Relaxed structures: amorphous SiO2/HfO2 with an oxide layer of 75% Be and 25% Zr

Each slab has the added oxide between SiO2 below and HfO2 above. Learned potentials melted, quenched and relaxed it. DFT then relaxed only its middle, for up to 12 steps.

A slab (Be6Hf24O106Si24Zr2), relaxed in r2SCAN:
162
Lattice="10.5 0 0 0 10.5 0 0 0 28" pbc="T T F"
O 7.79 6.24 5.249
O 10.41 6.859 5.239
O 4.939 6.402 5.301
O 6.233 4.165 5.474
O 9.533 4.225 5.58
O 2.525 7.428 5.624
O 0.733 9.463 5.611
O 2.498 0.951 5.789
Si 6.339 5.727 5.804
Si 9.263 5.832 5.832
O 10.414 1.648 5.896
O 7.831 2.153 5.871
O 5.089 1.95 6.033
Si 0.988 7.881 5.96
Si 1.001 0.464 6.237
Si 6.422 2.822 6.342
Si 9.294 2.764 6.305
Si 3.802 6.824 6.416
Si 3.625 1.691 6.701
O 2.949 3.075 7.188
O 3.467 5.588 7.449
O 6.349 5.993 7.411
O 4.55 7.909 7.381
O 9.305 6.053 7.456
O 0.857 7.606 7.562
O 0.977 0.293 7.843
O 1.061 4.887 7.799
O 3.947 0.714 7.934
O 9.174 3.035 7.929
O 6.599 3.22 7.929
O 7.126 8.416 7.886
Si 2.572 4.368 8.062
Si 5.906 7.375 8.116
Si 0.24 6.236 8.192
O 9.079 9.995 8.575
O 6.504 0.295 8.679
Si 7.905 3.385 8.906
Si 7.565 9.588 8.905
Si 4.905 0.259 9.127
Si 0.059 0.015 9.169
O 2.838 4.319 9.649
O 5.577 6.996 9.622
O 8.025 4.831 9.693
O 0.197 6.607 9.721
O 4.4 9.305 9.709
O 7.737 2.311 10.119
O 0.959 9.475 10.102
O 10.26 1.178 10.232
O 4.767 1.354 10.312
Si 4.467 7.834 10.447
O 7.429 9.067 10.485
O 3.196 6.842 10.611
Si 2.85 5.257 10.983
Si 8.093 5.256 11.277
Si 0.294 6.534 11.307
O 1.349 5.36 11.638
Be 9.944 0.945 11.679
Si 7.795 2.489 11.724
O 9.278 6.262 11.738
Si 1.345 9.336 11.674
Si 5.171 1.316 11.862
O 6.772 5.877 11.936
O 5.198 8.074 11.858
Si 6.552 8.983 11.856
O 8.472 3.897 12.068
O 3.788 4.556 12.059
O 0.722 7.882 12.099
O 5.997 10.463 12.199
O 6.257 2.467 12.287
O 2.791 9.597 12.262
O 8.694 1.382 12.48
O 0.385 10.468 12.528
O 3.89 1.527 12.804
O 7.265 8.451 13.207
Be 3.327 0.049 13.446
Hf 3.587 3.544 13.765
Zr 6.585 6.2 13.886
O 1.647 3.354 14.069
Si 0.581 0.174 14.209
O 5.697 4.398 14.19
Be 8.628 1.597 14.34
O 2.145 0.45 14.518
O 8.51 5.811 14.54
O 4.499 10.024 14.623
O 10.06 1.231 14.74
O 8.233 3.113 14.748
O 7.175 0.828 14.81
O 5.23 7.324 14.949
O 0.223 9.219 14.864
Hf 6.427 9.46 14.924
O 3.23 5.149 14.983
Hf 6.291 2.743 15.189
Be 8.826 4.426 15.187
O 1.202 6.556 15.207
Hf 9.863 7.44 15.15
O 4.275 2.215 15.307
Hf 1.3 4.557 15.532
O 7.973 8.121 15.591
Hf 3.38 7.06 15.815
Hf 3.59 0.454 16.245
O 9.824 4.548 16.4
O 2.682 8.947 16.564
O 6.175 3.59 16.892
O 6.311 9.431 16.924
O 10.176 7.789 17.048
O 2.182 3.872 17.169
O 9.212 10.144 17.225
Zr 0.747 9.592 17.293
O 1.985 0.93 17.411
O 3.571 6.161 17.458
Hf 8.11 8.357 17.619
O 4.851 0.917 17.828
Be 3.346 4.73 17.895
Be 6.273 0.043 18.05
O 8.236 6.439 18.154
O 10.28 1.992 18.326
O 7.206 1.332 18.371
Hf 9.06 4.726 18.39
Hf 1.606 2.616 18.629
Hf 5.751 2.739 18.605
Hf 9.003 0.666 18.952
O 3.863 3.714 18.981
O 7.415 3.893 19.145
O 7.44 9.518 19.141
O 0.389 4.268 19.15
O 0.279 9.746 19.16
O 2.08 2.637 20.769
O 5.578 2.636 20.769
O 9.079 2.636 20.77
O 2.077 7.886 20.77
O 5.579 7.886 20.772
O 9.079 7.886 20.772
O 2.083 5.162 20.962
O 5.579 5.161 20.965
O 9.08 5.16 20.968
O 2.08 10.412 20.965
O 5.582 10.411 20.964
O 9.079 10.41 20.969
Hf 0.331 4.048 21.253
Hf 3.83 4.047 21.254
Hf 7.328 4.048 21.253
Hf 0.33 9.297 21.256
Hf 3.83 9.298 21.254
Hf 7.329 9.297 21.258
Hf 2.081 1.384 22.352
Hf 5.58 1.382 22.352
Hf 9.08 1.382 22.354
Hf 2.081 6.631 22.352
Hf 5.579 6.632 22.354
Hf 9.081 6.632 22.354
O 0.33 2.674 22.723
O 3.829 2.675 22.725
O 7.326 2.674 22.724
O 0.33 7.922 22.727
O 3.826 7.925 22.724
O 7.329 7.924 22.73
O 0.33 0.235 22.779
O 3.831 0.235 22.778
O 7.329 0.235 22.783
O 0.333 5.482 22.778
O 3.83 5.484 22.781
O 7.328 5.485 22.778

A slab (Be6Hf24O106Si24Zr2), relaxed in r2SCAN:
162
Lattice="10.5 0 0 0 10.5 0 0 0 28" pbc="T T F"
O 7.074 5.351 5.28
O 8.519 3.264 5.351
O 4.987 6.878 5.44
O 9.658 9.838 5.471
O 0.181 1.954 5.619
O 0.359 4.674 5.632
O 10.15 7.222 5.643
O 5.812 2.971 5.718
O 2.232 6.563 5.71
O 7.643 7.976 5.72
O 3.707 4.437 5.755
Si 7.146 3.866 5.948
Si 6.57 6.749 5.93
Si 9.993 3.36 6.042
Si 3.713 6.039 6.103
Si 9.18 8.419 6.147
Si 0.732 6.16 6.211
Si 0.029 0.477 6.271
O 3.584 1.677 6.363
Si 4.358 3.107 6.452
O 1.559 10.446 6.479
Si 2.772 0.63 7.321
O 6.54 6.491 7.519
O 7.267 3.893 7.573
O 9.779 0.637 7.715
O 9.819 3.483 7.654
O 3.912 6.239 7.707
O 0.684 6.24 7.841
O 9.44 8.628 7.766
O 3.672 9.899 7.923
O 4.418 3.445 8.022
O 2.139 1.494 8.55
Si 8.556 4.02 8.528
Si 5.299 6.483 8.53
Si 9.726 9.904 8.792
O 8.817 5.601 8.851
Be 1.585 6.841 8.912
O 5.091 7.935 9.226
Si 3.779 8.925 9.226
O 2.46 8.022 9.313
Si 4.43 3.948 9.537
O 5.522 5.187 9.547
O 0.548 10.245 9.688
O 8.277 3.084 9.815
Si 1.221 1.22 9.861
O 8.541 9.694 9.905
O 3.131 4.76 10.056
Si 9.785 5.949 10.191
O 0.207 2.406 10.285
O 0.964 5.856 10.26
O 4.172 10.104 10.34
O 4.503 2.521 10.411
O 9.574 7.451 10.707
Si 3.883 1.067 10.941
Si 9.418 3.071 10.978
O 2.273 1.234 11.075
O 9.485 4.721 11.291
Si 2.28 5.439 11.265
Si 8.769 8.787 11.265
O 2.649 6.866 11.924
O 7.526 8.112 12.035
O 8.889 2.461 12.348
O 9.536 9.809 12.264
O 2.333 4.329 12.427
O 4.247 1.055 12.526
O 6.417 5.73 12.587
O 5.791 3.009 12.997
Zr 7.422 4.071 13.1
Be 9.032 0.801 13.184
Si 7.113 7.058 13.233
Si 2.57 7.837 13.25
Hf 3.551 2.98 13.322
O 3.862 8.815 13.279
Be 0.21 9.8 13.309
O 1.208 8.667 13.398
Be 4.187 10.292 13.436
O 7.647 0.723 13.767
O 8.472 6.176 13.834
O 10.337 0.606 14.111
O 2.219 1.921 14.142
O 6.308 7.834 14.343
O 2.703 6.787 14.503
Hf 6.206 1.567 14.56
O 5.082 10.408 14.649
Be 5.13 8.77 14.665
O 0.17 3.848 14.791
O 7.549 3.482 14.95
O 4.334 3.17 15.119
Hf 9.871 5.591 15.137
Zr 0.672 1.992 15.387
Si 3.278 6.784 16.025
O 4.212 8.332 15.96
O 10.256 7.143 16.283
O 4.64 5.914 16.429
O 1.553 0.03 16.541
O 6.598 1.6 16.52
O 2.353 5.33 16.594
O 8.914 4.999 16.717
O 9.526 2.047 16.932
Hf 3.831 3.817 16.946
O 1.99 2.593 17.039
Hf 7.725 3.337 17.101
O 2.291 7.688 17.109
Hf 0.488 8.84 17.163
O 6.039 9.549 17.22
O 9.058 9.518 17.164
O 5.865 4.055 17.36
Si 4.612 8.82 17.488
Be 7.528 8.934 17.703
O 7.481 7.349 17.993
Hf 2.346 0.976 18.136
O 4.184 2.033 18.134
Hf 5.901 0.925 18.275
Hf 5.805 5.937 18.26
Hf 9.209 6.261 18.34
Hf 9.134 0.706 18.357
O 3.873 10.015 18.413
Hf 1.96 6.146 18.458
O 4.62 7.573 18.479
O 7.559 2.072 18.728
O 0.418 4.964 18.804
O 3.83 4.965 18.825
O 0.34 7.577 18.756
O 0.533 10.396 18.811
O 7.647 4.898 18.852
O 7.508 10.041 18.935
O 2.24 0.81 20.481
O 5.745 0.807 20.481
O 9.242 0.81 20.484
O 2.239 6.061 20.483
O 5.744 6.058 20.478
O 9.245 6.058 20.478
O 2.243 3.531 20.677
O 5.743 3.53 20.671
O 9.244 3.53 20.68
O 2.242 8.783 20.68
O 5.744 8.779 20.674
O 9.242 8.781 20.675
Hf 0.493 4.647 20.966
Hf 3.993 4.646 20.962
Hf 7.494 4.645 20.961
Hf 0.491 9.897 20.967
Hf 3.994 9.895 20.963
Hf 7.493 9.897 20.965
Hf 2.243 2.059 22.067
Hf 5.743 2.059 22.064
Hf 9.242 2.059 22.07
Hf 2.242 7.309 22.068
Hf 5.743 7.307 22.064
Hf 9.242 7.308 22.064
O 0.492 0.764 22.441
O 3.992 0.762 22.435
O 7.493 0.764 22.44
O 0.491 6.014 22.441
O 3.995 6.012 22.436
O 7.494 6.013 22.434
O 0.493 3.207 22.494
O 3.994 3.204 22.489
O 7.489 3.207 22.491
O 0.49 8.457 22.492
O 3.994 8.454 22.49
O 7.492 8.456 22.491

A slab (Be6Hf24O106Si24Zr2), relaxed in r2SCAN:
162
Lattice="10.5 0 0 0 10.5 0 0 0 28" pbc="T T F"
O 1.726 0.815 5.303
O 8.563 4.352 5.357
O 8.873 7.211 5.436
O 9.904 9.843 5.424
O 4.494 1.259 5.502
O 7.326 1.817 5.627
O 9.898 2.016 5.661
O 2.766 3.223 5.684
O 5.592 3.574 5.908
Si 0.227 0.651 5.965
Si 2.967 1.622 5.995
Si 8.563 2.838 6.042
Si 8.208 5.837 6.012
O 6.58 5.995 5.965
Si 5.797 2.002 6.17
O 1.761 5.754 6.189
Si 9.53 8.482 6.252
Si 2.728 4.519 6.638
Si 5.654 4.928 6.774
O 0.451 7.987 6.806
O 4.114 5.325 6.899
Si 1.43 6.865 7.34
O 8.553 8.902 7.465
O 0.432 0.506 7.581
O 2.876 1.287 7.589
O 8.64 5.703 7.583
O 5.712 1.647 7.741
O 8.455 3.114 7.656
O 2.737 7.598 7.97
O 4.409 9.662 8.015
O 2.188 3.916 8.053
O 6.353 4.644 8.22
Si 7.969 4.474 8.43
Si 1.719 0.686 8.564
O 0.811 6.047 8.592
Si 5.351 0.35 8.675
Si 3.329 8.781 8.808
O 6.681 10.021 8.883
Si 8.082 9.222 8.962
Si 1.301 4.641 9.217
O 2.079 9.741 9.176
O 0.049 3.75 9.657
O 9.133 10.118 9.811
O 1.69 1.606 9.898
O 7.972 7.86 9.866
O 8.155 4.443 10.009
O 4.711 0.76 10.089
O 3.884 8.093 10.186
O 2.123 4.935 10.586
Be 9.483 0.727 10.759
Si 9.344 3.625 10.758
O 8.986 2.111 11.011
Be 4.26 0.353 11.409
Si 8.3 8 11.446
Si 1.603 1.4 11.505
O 0.339 0.368 11.698
Si 3.39 8.339 11.688
Be 0.482 9.27 11.696
O 1.958 8.958 11.834
O 9.824 8.249 11.928
Si 2.189 4.288 12.06
O 9.644 4.472 12.117
O 7.766 6.599 12.133
O 7.31 9.164 12.073
O 3.075 1.003 12.23
O 1.388 2.861 12.151
O 4.633 9.413 12.217
O 3.766 4.053 12.322
O 3.423 7.112 12.732
Si 6.062 9.102 13.083
O 1.609 5.2 13.251
O 5.973 4.939 13.442
Si 6.915 6.267 13.478
O 5.106 2.317 13.604
Si 4.703 3.95 13.609
Zr 10.129 5.57 13.628
Be 3.66 1.445 13.673
O 6.033 7.621 13.776
Si 2.569 7.279 14.115
O 0.904 7.378 14.149
O 6.12 10.29 14.136
O 8.11 5.917 14.519
Be 0.128 8.641 14.586
O 8.465 1.485 14.721
O 2.932 8.743 14.869
O 0.665 10.069 14.884
O 3.118 0.999 15.01
Zr 6.514 1.565 14.966
O 3.937 4.011 15.009
O 9.992 4.475 15.22
O 9.213 8.617 15.223
Be 2.238 10.173 15.186
O 3.395 6.454 15.251
Hf 9.399 0.183 15.759
O 6.896 3.284 16.311
Hf 8.39 4.726 16.383
O 5.457 1.063 16.577
Hf 2.971 4.784 16.562
O 1.847 3.003 16.69
O 6.936 6.539 16.675
O 1.601 6.508 16.756
Hf 3.197 7.941 16.836
O 7.678 10.011 16.771
Hf 8.32 8.024 16.944
O 2.432 10.01 16.935
Hf 3.375 1.534 17.081
O 10.295 0.931 17.392
O 9.309 6.261 17.43
O 4.197 3.408 17.581
O 4.916 8.558 17.644
O 4.031 6.137 17.712
O 9.34 3.617 17.764
O 10.054 8.601 17.957
Hf 0.561 2.943 18.221
Hf 6.03 2.882 18.203
Hf 6.058 10.237 18.199
Hf 0.526 6.628 18.333
Hf 5.849 6.617 18.305
Hf 0.943 10.024 18.323
O 4.575 1.071 18.704
O 1.525 4.769 18.692
O 6.771 4.764 18.713
O 2.002 8.188 18.732
O 1.912 1.328 18.782
O 7.228 1.322 18.807
O 7.191 8.261 18.757
O 0.708 3.021 20.41
O 5.958 3.021 20.416
O 0.706 6.522 20.411
O 5.956 6.523 20.416
O 0.706 10.02 20.411
O 5.955 10.022 20.417
O 3.237 3.022 20.61
O 8.485 3.022 20.613
O 3.235 6.521 20.61
O 8.483 6.525 20.614
O 3.234 10.022 20.611
O 8.483 10.023 20.614
Hf 2.123 1.272 20.894
Hf 7.372 1.273 20.902
Hf 2.124 4.77 20.895
Hf 7.374 4.772 20.9
Hf 2.122 8.271 20.895
Hf 7.37 8.273 20.903
Hf 4.709 3.02 22
Hf 9.961 3.022 21.998
Hf 4.707 6.52 22.001
Hf 9.96 6.522 21.998
Hf 4.706 10.021 22.001
Hf 9.959 10.021 21.998
O 0.754 1.272 22.366
O 3.562 1.272 22.423
O 6.003 1.271 22.373
O 8.814 1.273 22.427
O 0.755 4.769 22.366
O 3.563 4.771 22.424
O 6.004 4.771 22.371
O 8.815 4.774 22.426
O 0.754 8.272 22.369
O 3.562 8.271 22.422
O 6.002 8.271 22.376
O 8.815 8.274 22.427

A slab (Be6Hf24O106Si24Zr2), relaxed in r2SCAN:
162
Lattice="10.5 0 0 0 10.5 0 0 0 28" pbc="T T F"
O 9.453 1.031 5.387
O 2.692 1.472 5.399
O 0.976 9.902 5.379
O 3.265 4.152 5.621
O 4.354 6.725 5.645
O 9.105 8.671 5.585
O 3.424 9.337 5.572
O 8.498 3.562 5.768
Si 9.963 10.041 5.898
O 0.69 3.065 6.017
Si 2.359 10.477 5.994
Si 2.338 2.895 6.149
O 5.934 4.643 6.056
O 8.193 6.123 6.112
Si 9.647 2.476 6.181
Si 4.397 5.188 6.26
Si 4.208 8.184 6.392
Si 7.524 4.675 6.497
Si 8.807 7.499 6.718
O 5.645 8.907 6.67
O 9.979 10.101 7.52
O 2.252 0.192 7.626
O 10.143 7.243 7.582
O 9.347 2.107 7.745
O 2.799 2.696 7.706
O 3.351 7.867 7.745
O 3.961 5.355 7.828
O 7.769 8.031 7.825
O 7.481 0.161 7.872
Si 6.704 9.219 7.855
O 7.533 4.379 8.083
Si 9.003 0.622 8.302
Si 2.952 1.328 8.57
Si 3.072 6.487 8.58
O 1.5 6.109 8.713
O 4.458 0.77 8.834
Si 10.438 6.432 8.951
O 9.619 5.07 9.299
O 5.947 9.119 9.261
Si 8.167 4.316 9.558
O 9.276 0.375 9.84
Si 5.139 10.32 9.958
O 2.481 1.681 10.111
O 8.044 2.822 10.123
O 3.589 6.919 10.074
O 10.098 7.477 10.149
O 7.261 5.217 10.581
O 6.132 0.734 10.845
Be 7.365 1.737 10.884
O 1.801 8.678 10.88
O 4.134 9.532 10.929
Si 3.313 8.148 11.113
Si 0.339 8.261 11.348
Si 9.493 0.463 11.425
Si 2.737 2.168 11.66
O 10.46 1.668 11.784
O 9.999 9.525 11.899
O 4.251 2.7 12.003
O 1.713 3.4 12.027
O 8.088 0.871 12.08
O 9.735 4.332 12.144
Si 6.641 5.151 12.06
O 5.154 5.73 12.14
Be 6.697 0.135 12.318
Si 0.182 3.086 12.483
O 0.392 7.261 12.6
O 3.524 7.632 12.632
O 6.582 3.618 12.688
O 2.479 1.005 12.752
O 7.554 6.176 12.978
O 6.447 9.196 13.007
Si 5.363 2.637 13.204
Zr 9.638 5.987 13.268
Si 4.222 6.343 13.329
O 5.923 1.117 13.427
O 3.231 5.283 13.932
O 10.443 2.929 14.133
Be 5.563 10.146 14.054
Hf 7.004 7.801 14.473
O 5.254 6.784 14.577
Hf 2.556 0.875 14.699
O 4.776 3.094 14.67
O 0.457 5.411 14.776
O 4.144 10.122 14.756
Be 3.504 4.132 14.885
O 8.908 6.991 14.899
O 2.256 3.092 15.014
Si 0.826 3.844 15.151
O 1.082 10.288 15.197
O 6.562 9.724 15.326
Be 7.311 0.496 15.697
O 8.679 0.584 16.308
O 3.723 4.668 16.485
O 6.71 7.56 16.522
O 3.6 1.271 16.578
O 6.294 1.33 16.596
Hf 10.285 6.639 16.572
O 1.216 8.039 16.627
O 6.32 4.571 16.734
O 0.545 4.106 16.754
O 4.06 8.113 16.792
Zr 4.834 9.995 16.77
Hf 10.427 10.013 16.834
Hf 5.011 2.949 16.946
O 9.259 8.337 16.904
Hf 5.073 6.336 16.958
O 0.646 1.452 17.13
Be 10.489 2.818 17.674
O 8.847 6.064 17.884
O 8.9 2.908 18.038
Hf 7.779 1.114 18.18
Hf 2.339 4.655 18.212
Hf 2.488 8.112 18.178
Hf 7.734 8.2 18.197
Hf 2.32 1.22 18.265
Hf 7.63 4.553 18.265
O 3.57 2.958 18.407
O 3.587 6.292 18.43
O 6.314 9.788 18.397
O 3.514 9.985 18.355
O 1.027 6.304 18.515
O 1.071 9.842 18.599
O 8.839 10.011 18.631
O 6.298 2.837 18.666
O 6.316 6.367 18.691
O 1.069 3.011 18.828
O 2.195 1.134 20.327
O 7.445 1.133 20.329
O 2.194 4.628 20.325
O 7.444 4.63 20.33
O 2.193 8.133 20.323
O 7.442 8.131 20.328
O 4.916 1.129 20.517
O 10.167 1.136 20.523
O 4.916 4.625 20.522
O 10.165 4.632 20.521
O 4.915 8.127 20.519
O 10.165 8.133 20.523
Hf 0.784 2.884 20.811
Hf 6.034 2.878 20.81
Hf 0.779 6.381 20.807
Hf 6.03 6.377 20.811
Hf 0.781 9.884 20.809
Hf 6.032 9.879 20.81
Hf 3.448 1.127 21.911
Hf 8.697 1.133 21.914
Hf 3.445 4.625 21.911
Hf 8.697 4.63 21.914
Hf 3.443 8.127 21.908
Hf 8.693 8.13 21.913
O 2.153 2.882 22.286
O 4.595 2.874 22.336
O 7.402 2.881 22.287
O 9.845 2.884 22.34
O 2.149 6.383 22.278
O 4.59 6.376 22.334
O 7.399 6.384 22.285
O 9.841 6.38 22.336
O 2.151 9.879 22.282
O 4.593 9.878 22.332
O 7.4 9.881 22.285
O 9.842 9.883 22.335

A slab (Be6Hf24O106Si24Zr2), relaxed in r2SCAN:
162
Lattice="10.5 0 0 0 10.5 0 0 0 28" pbc="T T F"
O 9.097 1.572 5.301
O 8.231 4.339 5.389
O 7.171 6.848 5.391
O 8.261 9.441 5.446
O 0.413 10.182 5.69
Si 9.341 0.075 5.952
O 3.192 10.084 6.042
Si 8.939 3.014 6.092
O 5.529 4.785 6.061
Si 7.1 5.345 6.071
Si 7.196 8.347 6.078
O 5.653 8.899 6.096
O 5.599 0.946 6.275
O 2.897 3.779 6.514
O 10.487 3.394 6.603
Si 4.717 10.113 6.662
Si 1.708 10.411 6.673
O 1.726 1.472 7.112
O 7.702 2.66 7.116
Si 4.393 4.19 7.119
Si 1.526 3.075 7.177
Si 6.295 1.896 7.413
O 9.164 0.213 7.569
O 7.541 5.536 7.631
O 7.702 8.119 7.608
O 5.116 2.912 7.815
O 1.435 9.415 7.93
O 4.487 10.1 8.271
O 4.138 5.215 8.352
O 6.744 0.899 8.605
Si 7.386 6.855 8.574
O 1.603 3.578 8.71
Si 8.28 0.438 8.89
O 5.848 6.997 9.073
O 3.101 8.208 9.389
Si 1.729 9.103 9.456
O 9.023 1.645 9.66
Si 4.83 5.864 9.662
Si 3.97 9.581 9.709
O 8.392 9.642 9.834
O 8.361 6.669 9.869
O 0.389 8.523 10.121
O 2.556 10.367 10.142
Si 1.217 3.879 10.243
O 10.111 3.853 10.37
O 5.349 4.578 10.441
O 1.759 5.345 10.619
Si 8.927 2.842 10.709
O 7.563 3.628 10.704
Si 9.589 9.189 10.831
O 5.427 2.006 10.894
O 4.035 6.609 10.858
O 5.048 9.674 10.921
Si 6.053 3.42 11.269
O 1.754 2.815 11.379
O 10.206 0.001 11.528
Be 5.404 0.682 11.507
Si 8.459 6.68 11.514
Si 2.796 6 11.678
O 8.878 8.224 11.89
O 9.752 5.883 12.141
O 7.134 6.211 12.224
O 8.986 2.229 12.252
Be 5.53 9.249 12.471
O 3.422 4.834 12.595
O 2.096 7.09 12.636
Si 9.805 0.937 12.755
O 5.756 0.239 12.913
O 6.04 3.604 12.911
Si 1.606 2.823 13.001
O 0.717 1.479 13.433
O 0.688 4.095 13.441
Be 6.255 6.538 13.392
O 5.733 8.031 13.409
Si 10.096 5.274 13.585
O 2.898 2.649 13.915
O 9.253 0.07 13.973
Hf 4.266 4.104 14.166
Be 5.426 0.721 14.337
O 8.731 4.828 14.294
O 5.949 5.461 14.636
Hf 2.042 7.372 14.584
O 1.87 9.328 14.568
Zr 7.326 3.551 14.737
O 0.237 6.313 14.731
Be 5.845 8.591 14.836
O 5.446 2.261 14.928
O 3.551 6.141 14.974
O 5.185 9.929 15.146
Zr 0.401 10.431 15.144
O 8.845 2.472 15.624
O 6.187 7.829 16.152
O 10.041 9.043 16.267
O 3.953 4.104 16.394
Hf 4.947 6.24 16.451
O 0.871 1.129 16.733
O 6.554 3.962 16.651
O 1.063 4.334 16.745
O 1.477 7.383 16.668
O 3.723 0.816 16.823
O 3.875 7.95 16.836
O 6.335 0.837 16.899
Hf 10.489 6.088 16.93
Hf 4.984 2.431 17.011
Hf 10.142 2.817 17.105
Hf 4.98 9.638 17.151
O 9.116 4.724 17.408
Si 9.88 8.945 17.859
O 9.125 7.475 18.103
Hf 2.326 0.913 18.277
Hf 2.468 4.32 18.265
O 3.69 5.941 18.294
Hf 2.532 7.737 18.347
Hf 7.49 4.187 18.392
O 8.97 10.114 18.375
Hf 7.471 0.799 18.456
O 8.71 2.459 18.462
O 3.493 2.596 18.522
O 3.341 9.622 18.598
O 6.738 6.105 18.726
O 0.8 9.181 18.685
O 0.98 2.608 18.816
O 6.155 2.589 18.838
O 1.038 6.007 18.777
O 6.208 9.604 18.833
Be 7.728 7.305 18.93
O 2.177 0.778 20.472
O 7.429 0.786 20.478
O 2.179 4.282 20.473
O 7.43 4.276 20.478
O 2.179 7.78 20.477
O 7.428 7.78 20.477
O 4.901 0.782 20.667
O 10.15 0.78 20.667
O 4.902 4.279 20.671
O 10.152 4.282 20.669
O 4.902 7.78 20.672
O 10.15 7.781 20.671
Hf 0.766 2.531 20.953
Hf 6.019 2.53 20.964
Hf 0.767 6.031 20.959
Hf 6.016 6.029 20.961
Hf 0.766 9.531 20.957
Hf 6.016 9.532 20.959
Hf 3.43 0.779 22.057
Hf 8.682 0.78 22.062
Hf 3.429 4.278 22.06
Hf 8.682 4.279 22.062
Hf 3.431 7.779 22.061
Hf 8.681 7.78 22.061
O 2.136 2.531 22.427
O 7.387 2.533 22.441
O 2.136 6.031 22.434
O 7.387 6.032 22.434
O 2.136 9.534 22.432
O 7.386 9.534 22.432
O 4.577 2.528 22.486
O 9.83 2.529 22.482
O 4.577 6.029 22.485
O 9.828 6.03 22.485
O 4.577 9.53 22.483
O 9.828 9.53 22.485

A slab (Be6Hf24O106Si24Zr2), relaxed in r2SCAN:
162
Lattice="10.5 0 0 0 10.5 0 0 0 28" pbc="T T F"
O 8.393 4.509 5.128
O 8.244 7.063 5.118
O 7.973 9.884 5.202
O 0.347 5.81 5.339
O 7.394 2.097 5.47
O 5.726 4.216 5.603
O 3.001 4.612 5.632
Si 9.213 5.822 5.654
O 9.852 1.128 5.806
Si 7.237 3.66 5.907
Si 8.248 0.815 5.979
O 0.649 3.451 6.05
Si 8.273 8.459 5.959
Si 1.443 4.853 6.142
O 4.195 2.248 6.239
Si 4.308 3.884 6.326
O 9.821 8.393 6.396
Si 0.405 1.994 6.686
O 1.873 1.411 6.937
O 1.326 9.439 7.206
Si 3.43 1.327 7.327
O 9.158 5.789 7.281
O 7.431 8.527 7.375
O 3.8 10.243 7.431
O 7.784 0.582 7.532
O 7.485 3.846 7.519
O 1.698 5.361 7.673
Si 0.031 8.687 7.799
O 4.382 4.26 7.93
O 3.086 7.684 7.993
O 10.147 2.132 8.082
Si 2.68 9.255 8.054
Si 8.338 4.94 8.377
Si 7.905 9.722 8.413
Si 1.965 6.646 8.612
O 0.535 7.417 8.669
O 9.495 9.501 8.743
O 3.798 1.893 8.799
Si 4.334 3.322 9.307
O 9.476 4.253 9.325
Si 9.633 2.666 9.508
O 7.452 5.794 9.453
O 2.457 9.705 9.598
O 5.822 2.935 9.833
O 7.308 9.675 9.879
O 8.217 2.103 10.081
O 2.325 6.35 10.139
O 3.427 3.851 10.498
O 0.27 2.257 10.619
Si 6.938 2.664 10.945
Si 6.779 5.543 10.936
O 5.214 5.672 10.875
Si 2.883 9.901 11.147
Be 3.922 5.03 11.274
Si 8.202 9.574 11.252
O 9.343 0.22 11.434
O 4.273 0.043 11.501
O 7.34 4.12 11.541
Si 0.194 1.022 11.649
Si 2.241 6.915 11.633
O 9.091 8.286 11.63
O 1.573 0.186 11.816
O 2.759 8.411 11.836
O 7.251 6.565 12.136
Be 5.622 0.247 12.231
O 6.486 1.737 12.229
O 6.952 9.746 12.24
O 0.801 6.688 12.378
O 3.069 5.783 12.461
O 0.109 1.663 13.181
Be 0.65 3.106 13.343
Zr 9.715 7.533 13.336
O 2.114 3.344 13.676
O 10.406 4.374 13.689
Si 7.08 6.597 13.741
Be 6.965 9.573 13.777
O 5.469 10.398 13.944
Hf 1.649 5.416 14.047
O 0.08 9.177 14.092
O 7.284 8.122 14.232
O 5.775 5.87 14.302
O 8.504 5.995 14.296
Zr 6.828 1.8 14.503
Hf 0.966 0.376 14.592
O 2.897 0.845 14.649
O 7.923 0.03 14.67
O 5.118 2.803 14.707
O 3.89 7.737 14.741
O 8.165 3.118 14.973
O 0.586 6.86 14.984
O 3.408 5.117 15.059
Hf 3.319 2.89 15.204
Si 4.504 6.307 15.21
Hf 4.132 9.667 15.171
Hf 9.429 4.493 15.531
Be 0.364 8.315 15.614
O 1.023 4.4 16.038
O 1.744 9.317 16.049
O 0.378 1.397 16.107
O 9.461 8.472 16.32
O 6.446 1.097 16.519
O 5.476 9.266 16.511
Hf 7.72 9.748 16.56
O 4.916 6.291 16.77
Be 8.606 7.346 16.932
O 8.814 5.83 16.969
O 3.488 0.415 17.195
O 3.479 3.398 17.178
O 7.313 7.953 17.449
O 9.418 3.408 17.518
Si 2.388 9.71 17.545
O 8.732 0.3 17.859
Hf 10.178 1.572 17.933
Hf 1.691 4.331 17.93
Hf 5.309 0.874 18.104
O 3.304 8.528 18.119
Hf 5.352 7.901 18.158
Hf 4.793 4.604 18.318
O 1.151 10.256 18.453
O 5.814 2.73 18.68
O 3.089 5.553 18.679
O 1.29 2.576 18.837
Hf 9.002 5.057 18.823
O 0.42 5.633 18.87
O 6.075 6.067 18.857
O 6.049 9.733 18.981
O 8.366 6.653 19.886
O 0.055 7.963 20.106
O 9.84 3.743 20.21
O 4.845 4.303 20.352
Hf 0.77 9.833 20.426
O 4.862 0.923 20.512
O 7.476 0.921 20.461
O 10.183 1.025 20.489
O 7.373 4.368 20.471
O 4.912 7.772 20.476
O 2.091 4.395 20.695
Hf 1.421 6.392 20.677
Hf 6.352 2.649 20.847
Hf 6.458 6.183 20.878
O 2.163 0.737 21.019
Hf 1.02 2.594 20.954
O 2.184 8.34 21.225
Hf 6.259 9.862 21.19
Hf 9.034 7.604 21.549
O 7.058 8.131 21.679
Hf 8.945 4.296 21.873
O 10.337 6.029 21.885
Hf 8.812 0.983 22.026
Hf 3.638 4.398 21.997
O 9.773 9.504 21.988
Hf 3.878 7.745 22.134
Hf 3.738 1.119 22.158
O 4.985 2.719 22.388
O 7.706 2.735 22.356
O 5.064 6.011 22.397
O 7.907 5.97 22.375
O 2.609 6.154 22.439
O 10.181 2.652 22.507
O 2.507 2.728 22.56
O 4.439 9.7 22.583
O 7.196 0.04 22.765
